Relaxed structures from a DFT study of NH adsorbed on Al-terminated Al3Ti(110)

They can include metastable forms and reference structures, such as a clean host or a free molecule. Learned potentials proposed many of the starting structures, and made any amorphous part.

A slab (Al66HNTi18), relaxed in rev-vdW-DF2 with the first 48 atoms held:
86
Lattice="10.842 0 0 -2.7105 12.9145 0 0 0 22.5" pbc="T T F"
Al 1.355 2.152 6
Al 4.066 2.152 6
Al 6.776 2.152 6
Al 9.487 2.152 6
Al -1.355 6.457 6
Al 1.355 6.457 6
Al 4.066 6.457 6
Al 6.776 6.457 6
Al -1.355 10.762 6
Al 1.355 10.762 6
Al 4.066 10.762 6
Al 6.776 10.762 6
Al 0 0 7.355
Ti 2.711 0 7.355
Al 5.421 0 7.355
Ti 8.132 0 7.355
Ti 0 4.305 7.355
Al 2.71 4.305 7.355
Ti 5.421 4.305 7.355
Al 8.132 4.305 7.355
Al 0 8.61 7.355
Ti 2.711 8.61 7.355
Al 5.421 8.61 7.355
Ti 8.131 8.61 7.355
Al 1.355 2.152 8.71
Al 4.066 2.152 8.71
Al 6.776 2.152 8.71
Al 9.487 2.152 8.71
Al -1.355 6.457 8.71
Al 1.355 6.457 8.71
Al 4.066 6.457 8.71
Al 6.776 6.457 8.71
Al -1.355 10.762 8.71
Al 1.355 10.762 8.71
Al 4.066 10.762 8.71
Al 6.776 10.762 8.71
Ti 0 0 10.066
Al 2.711 0 10.066
Ti 5.421 0 10.066
Al 8.132 0 10.066
Al 0 4.305 10.066
Ti 2.71 4.305 10.066
Al 5.421 4.305 10.066
Ti 8.132 4.305 10.066
Ti 0 8.61 10.066
Al 2.711 8.61 10.066
Ti 5.421 8.61 10.066
Al 8.131 8.61 10.066
Al 1.353 2.148 11.41
Al 9.489 2.149 11.411
Al 4.062 2.159 11.41
Al 6.78 2.159 11.41
Al -1.35 6.451 11.437
Al 1.35 6.451 11.437
Al 4.065 6.458 11.405
Al 6.778 6.459 11.405
Al -1.357 10.763 11.407
Al 1.356 10.759 11.406
Al 4.065 10.763 11.406
Al 6.778 10.767 11.406
Ti 8.131 0.005 12.783
Ti 5.422 4.293 12.759
Ti 2.716 8.614 12.778
Ti 8.127 8.613 12.779
Ti 0.001 12.907 12.792
Al 2.735 4.297 12.916
Al 8.108 4.297 12.913
Ti 0 4.371 12.9
Al 0 8.634 12.887
Al -0.002 0.008 12.963
Al 5.422 8.616 12.963
Al 2.713 12.908 12.966
Al 4.068 2.136 14.066
Al 6.774 2.138 14.066
Al 1.363 2.151 14.065
Al 9.482 2.151 14.066
Al 4.113 6.427 14.059
Al 6.731 6.428 14.059
Al 1.505 6.578 14.127
Al 9.339 6.577 14.126
Al -1.364 10.768 14.066
Al 1.363 10.763 14.065
Al 4.07 10.763 14.061
Al 6.774 10.767 14.06
N 0.001 5.671 14.742
H 0.001 5.122 15.604

A slab (Al66HNTi18), relaxed in rev-vdW-DF2 with the first 48 atoms held:
86
Lattice="10.842 0 0 -2.7105 12.9145 0 0 0 22.5" pbc="T T F"
Al 1.355 2.152 6
Al 4.066 2.152 6
Al 6.776 2.152 6
Al 9.487 2.152 6
Al -1.355 6.457 6
Al 1.355 6.457 6
Al 4.066 6.457 6
Al 6.776 6.457 6
Al -1.355 10.762 6
Al 1.355 10.762 6
Al 4.066 10.762 6
Al 6.776 10.762 6
Al 0 0 7.355
Ti 2.711 0 7.355
Al 5.421 0 7.355
Ti 8.132 0 7.355
Ti 0 4.305 7.355
Al 2.71 4.305 7.355
Ti 5.421 4.305 7.355
Al 8.132 4.305 7.355
Al 0 8.61 7.355
Ti 2.711 8.61 7.355
Al 5.421 8.61 7.355
Ti 8.131 8.61 7.355
Al 1.355 2.152 8.71
Al 4.066 2.152 8.71
Al 6.776 2.152 8.71
Al 9.487 2.152 8.71
Al -1.355 6.457 8.71
Al 1.355 6.457 8.71
Al 4.066 6.457 8.71
Al 6.776 6.457 8.71
Al -1.355 10.762 8.71
Al 1.355 10.762 8.71
Al 4.066 10.762 8.71
Al 6.776 10.762 8.71
Ti 0 0 10.066
Al 2.711 0 10.066
Ti 5.421 0 10.066
Al 8.132 0 10.066
Al 0 4.305 10.066
Ti 2.71 4.305 10.066
Al 5.421 4.305 10.066
Ti 8.132 4.305 10.066
Ti 0 8.61 10.066
Al 2.711 8.61 10.066
Ti 5.421 8.61 10.066
Al 8.131 8.61 10.066
Al 1.356 2.155 11.396
Al 4.065 2.158 11.403
Al 6.776 2.16 11.401
Al 9.485 2.153 11.395
Al 1.358 6.444 11.405
Al 4.057 6.444 11.41
Al 6.776 6.445 11.404
Al 9.486 6.448 11.399
Al 1.352 10.758 11.401
Al 4.067 10.758 11.402
Al -1.363 10.772 11.454
Al 6.784 10.775 11.453
Ti 2.741 0.019 12.738
Ti 8.093 0.022 12.739
Ti 8.128 8.535 12.72
Ti -0.002 4.286 12.771
Ti 5.414 4.298 12.779
Ti 2.707 8.6 12.778
Al 8.129 4.285 12.95
Al 0.003 8.535 12.945
Al 5.41 8.533 12.947
Al 5.416 0.014 12.955
Al 2.705 4.296 12.957
Al 8.128 12.812 13.23
Al 1.35 2.131 14.037
Al 9.486 2.128 14.04
Al 1.382 10.767 14.047
Al 4.027 10.768 14.048
Al 4.06 2.155 14.053
Al 6.765 2.15 14.054
Al 1.358 6.426 14.068
Al 4.053 6.43 14.072
Al 6.77 6.429 14.065
Al 9.482 6.42 14.058
Al -1.227 10.648 14.115
Al 6.634 10.651 14.111
N 8.124 11.461 14.878
H 8.123 12.029 15.731
